Relaxed structures: P-3m1 SnSe2(0001) on P-3m1 Ba5Ta4O15(0001)

7 cells of SnSe2(0001) on 3 of Ba5Ta4O15(0001), with [5-4-10] along [1-100]; the film is strained by −1.3% and −1.3% in the plane and +2.1% along its normal. The learned potential PET-MAD placed the film on the substrate, for up to three pairs of terminations. DFT then relaxed up to 6 Å on each side of the interface, with the rest of the substrate held and the rest of the film rigid, and the same atoms of each slab alone.

The interface (30 Ba, 90 O, 56 Se, 28 Sn and 24 Ta atoms), relaxed in r2SCAN+rVV10:
228
Lattice="0 10.0095 0 -8.6685 -5.0047 0 0 0 60.48" pbc="T T F"
Ba -8.667 -1.664 6.832
Ba -2.888 -1.664 6.832
Ba -5.778 3.341 6.832
O -7.263 -4.183 7.144
O -7.197 0.809 7.148
O -4.373 0.821 7.144
O -1.418 0.809 7.148
O -4.308 5.813 7.148
O -1.484 5.826 7.144
O -5.778 -1.631 7.15
O -8.667 3.374 7.15
O -2.888 3.374 7.15
Ta -5.781 0.002 7.993
Ta -0.002 0.002 7.993
Ta -2.891 5.006 7.993
Ba -5.78 -3.336 9.161
Ba -2.891 1.669 9.161
Ba -0.002 6.674 9.161
O -7.253 -0.853 9.464
O -4.303 -0.851 9.461
O -5.78 1.703 9.464
O -0.001 1.703 9.464
O -7.193 4.154 9.461
O -4.363 4.152 9.464
O -1.414 4.154 9.461
O -2.891 6.708 9.464
O -1.474 9.156 9.464
Ta -2.889 -1.667 10.508
Ta -5.779 3.337 10.508
Ta 0 3.337 10.508
O -7.224 -2.502 11.732
O -4.334 -2.502 11.732
Ba -5.779 0 11.732
O -2.889 0 11.732
Ba 0 0 11.732
O -7.224 2.502 11.732
O -4.334 2.502 11.732
O -1.445 2.502 11.732
O -5.779 5.005 11.732
Ba -2.889 5.005 11.732
O 0 5.005 11.732
O -1.445 7.507 11.732
Ta -5.779 -3.337 12.955
Ta -2.889 1.668 12.955
Ta 0 6.673 12.955
O -7.21 -4.162 13.984
O -5.779 -1.685 13.984
O -7.238 0.842 13.984
O -4.32 0.842 13.984
O -1.459 0.842 13.984
O -2.889 3.32 13.984
O -4.348 5.847 13.984
O -1.431 5.847 13.984
O 0 8.325 13.984
Ba -2.889 -1.668 14.229
Ba -5.779 3.337 14.229
Ba 0 3.337 14.229
Ta -5.779 0 15.433
Ta 0 0 15.433
Ta -2.889 5.005 15.433
O -7.203 -0.822 16.289
O -4.355 -0.822 16.289
O -1.424 -0.822 16.289
O -5.779 1.644 16.289
O 0 1.644 16.289
O -7.245 4.183 16.289
O -4.313 4.183 16.289
O -1.466 4.183 16.289
O -2.889 6.649 16.289
Ba -5.779 -3.337 16.818
Ba -2.889 1.668 16.818
Ba 0 6.673 16.818
Ba -2.889 -1.668 18.428
Ba -5.779 3.337 18.428
Ba 0 3.337 18.428
O -7.245 -4.183 18.957
O -5.779 -1.644 18.957
O -7.203 0.822 18.957
O -4.355 0.822 18.957
O -1.424 0.822 18.957
O -2.889 3.361 18.957
O -4.313 5.827 18.957
O -1.466 5.827 18.957
O 0 8.365 18.957
Ta -5.779 0 19.813
Ta 0 0 19.813
Ta -2.889 5.005 19.813
Ba -5.779 -3.337 21.017
Ba -2.889 1.668 21.017
Ba 0 6.673 21.017
O -7.238 -0.842 21.262
O -4.32 -0.842 21.262
O -1.459 -0.842 21.262
O -5.779 1.684 21.262
O 0 1.685 21.262
O -7.21 4.162 21.262
O -4.348 4.163 21.262
O -1.431 4.162 21.262
O -2.889 6.689 21.262
Ta -2.889 -1.668 22.291
Ta -5.779 3.337 22.291
Ta 0 3.337 22.291
O -7.224 -2.502 23.514
O -4.334 -2.502 23.514
Ba -5.779 0 23.514
O -2.889 0 23.514
Ba 0 0 23.514
O -7.224 2.502 23.514
O -4.334 2.502 23.514
O -1.445 2.502 23.514
O -5.779 5.005 23.514
Ba -2.889 5.005 23.514
O 0 5.005 23.514
O -1.445 7.507 23.514
Ta -5.779 -3.337 24.725
Ta -2.89 1.668 24.733
Ta 0.001 6.673 24.734
O -5.828 -1.701 25.78
O -4.286 0.811 25.784
O -7.221 0.9 25.781
O -1.449 0.886 25.781
O -2.933 3.304 25.784
O -7.169 5.813 25.782
O -1.391 5.804 25.779
O -4.338 5.899 25.785
O -0.058 8.311 25.783
Ba -8.666 -1.667 26.076
Ba -2.891 -1.67 26.083
Ba -5.778 3.338 26.085
Ta -5.774 0.01 27.248
Ta -0.017 -0.005 27.245
Ta -2.876 5.001 27.248
O -8.487 -3.386 28.09
O -4.475 -0.978 28.099
O -7.28 -0.635 28.088
O -1.505 -0.637 28.123
O -5.585 1.62 28.121
O -7.371 4.027 28.095
O -1.577 4.027 28.115
O -4.377 4.359 28.102
O -2.677 6.622 28.096
Ba -5.789 6.666 28.329
Ba -8.659 1.666 28.455
Ba -2.882 1.679 28.453
Se -0.603 1.045 31.537
Se -3.096 3.931 31.54
Se -8.022 -0.377 31.559
Se -4.34 0.328 31.559
Se -6.805 3.21 31.552
Se -1.861 7.476 31.567
Se -5.558 6.78 31.668
Sn -2.259 -0.362 33.133
Sn -4.731 2.483 33.13
Sn -1.035 3.191 33.113
Sn -5.99 -1.071 33.213
Sn -8.452 1.769 33.156
Sn -7.23 5.319 33.191
Sn -3.472 6.05 33.207
Se -2.673 1.772 34.734
Se -7.657 -2.524 34.751
Se -3.896 -1.792 34.758
Se -6.385 1.074 34.764
Se -5.147 4.609 34.757
Se -1.417 5.321 34.759
Se -0.215 8.911 34.761
Se -8.027 -0.381 37.869
Se -4.312 0.334 37.869
Se -0.597 1.049 37.869
Se -6.789 3.194 37.869
Se -3.074 3.909 37.869
Se -5.55 6.769 37.869
Se -1.835 7.484 37.869
Sn -5.962 -1.096 39.464
Sn -2.247 -0.381 39.464
Sn -8.439 1.764 39.464
Sn -4.723 2.479 39.464
Sn -1.008 3.194 39.464
Sn -7.2 5.339 39.464
Sn -3.485 6.054 39.464
Se -7.612 -2.527 41.058
Se -3.897 -1.812 41.058
Se -6.374 1.048 41.058
Se -2.659 1.763 41.058
Se -5.135 4.622 41.058
Se -1.42 5.337 41.058
Se -0.182 8.912 41.058
Se -8.027 -0.381 44.216
Se -4.312 0.334 44.216
Se -0.597 1.049 44.216
Se -6.789 3.194 44.216
Se -3.074 3.909 44.216
Se -5.55 6.769 44.216
Se -1.835 7.484 44.216
Sn -5.962 -1.096 45.811
Sn -2.247 -0.381 45.811
Sn -8.439 1.764 45.811
Sn -4.723 2.479 45.811
Sn -1.008 3.194 45.811
Sn -7.2 5.339 45.811
Sn -3.485 6.054 45.811
Se -7.612 -2.527 47.406
Se -3.897 -1.812 47.406
Se -6.374 1.048 47.406
Se -2.659 1.763 47.406
Se -5.135 4.622 47.406
Se -1.42 5.337 47.406
Se -0.182 8.912 47.406
Se -8.034 -0.391 50.462
Se -4.319 0.324 50.462
Se -0.604 1.039 50.462
Se -6.796 3.184 50.462
Se -3.081 3.899 50.462
Se -5.558 6.759 50.462
Se -1.843 7.474 50.462
Sn -5.968 -1.108 52.052
Sn -2.253 -0.393 52.052
Sn -8.445 1.752 52.052
Sn -4.73 2.467 52.052
Sn -1.015 3.182 52.052
Sn -7.207 5.327 52.052
Sn -3.491 6.042 52.052
Se -7.619 -2.538 53.635
Se -3.904 -1.823 53.635
Se -6.381 1.037 53.635
Se -2.666 1.752 53.635
Se -5.142 4.612 53.635
Se -1.427 5.327 53.635
Se -0.189 8.902 53.635

The strained slab of P-3m1 SnSe2(0001) alone (56 Se and 28 Sn atoms), relaxed in r2SCAN+rVV10:
84
Lattice="0 10.0095 0 -8.6685 -5.0047 0 0 0 35.84" pbc="T T F"
Se -8.03 -0.37 6.921
Se -4.315 0.345 6.921
Se -0.6 1.06 6.921
Se -6.792 3.204 6.921
Se -3.077 3.919 6.921
Se -5.553 6.779 6.921
Se -1.838 7.494 6.921
Sn -5.964 -1.088 8.506
Sn -2.249 -0.373 8.506
Sn -8.441 1.772 8.506
Sn -4.726 2.487 8.506
Sn -1.011 3.202 8.506
Sn -7.203 5.347 8.506
Sn -3.488 6.062 8.506
Se -7.618 -2.52 10.097
Se -3.903 -1.805 10.097
Se -6.379 1.055 10.097
Se -2.664 1.77 10.097
Se -5.141 4.63 10.097
Se -1.426 5.345 10.097
Se -0.188 8.92 10.097
Se -8.038 -0.381 13.152
Se -4.323 0.334 13.152
Se -0.608 1.048 13.152
Se -6.799 3.193 13.152
Se -3.084 3.908 13.152
Se -5.561 6.768 13.152
Se -1.846 7.483 13.152
Sn -5.973 -1.097 14.747
Sn -2.258 -0.382 14.747
Sn -8.449 1.763 14.747
Sn -4.734 2.478 14.747
Sn -1.019 3.193 14.747
Sn -7.211 5.338 14.747
Sn -3.496 6.053 14.747
Se -7.623 -2.528 16.341
Se -3.908 -1.813 16.341
Se -6.385 1.047 16.341
Se -2.67 1.762 16.341
Se -5.146 4.622 16.341
Se -1.431 5.337 16.341
Se -0.193 8.911 16.341
Se -8.038 -0.381 19.5
Se -4.323 0.334 19.5
Se -0.608 1.048 19.5
Se -6.799 3.193 19.5
Se -3.084 3.908 19.5
Se -5.561 6.768 19.5
Se -1.846 7.483 19.5
Sn -5.973 -1.097 21.095
Sn -2.258 -0.382 21.095
Sn -8.449 1.763 21.095
Sn -4.734 2.478 21.095
Sn -1.019 3.193 21.095
Sn -7.211 5.338 21.095
Sn -3.496 6.053 21.095
Se -7.623 -2.528 22.689
Se -3.908 -1.813 22.689
Se -6.385 1.047 22.689
Se -2.67 1.762 22.689
Se -5.146 4.622 22.689
Se -1.431 5.337 22.689
Se -0.193 8.911 22.689
Se -8.045 -0.392 25.745
Se -4.33 0.323 25.745
Se -0.615 1.038 25.745
Se -6.807 3.183 25.745
Se -3.092 3.898 25.745
Se -5.569 6.758 25.745
Se -1.853 7.473 25.745
Sn -5.979 -1.109 27.335
Sn -2.264 -0.394 27.335
Sn -8.456 1.751 27.335
Sn -4.741 2.466 27.335
Sn -1.026 3.181 27.335
Sn -7.217 5.326 27.335
Sn -3.502 6.041 27.335
Se -7.63 -2.539 28.919
Se -3.915 -1.823 28.919
Se -6.391 1.036 28.919
Se -2.676 1.751 28.919
Se -5.153 4.611 28.919
Se -1.438 5.326 28.919
Se -0.2 8.901 28.919
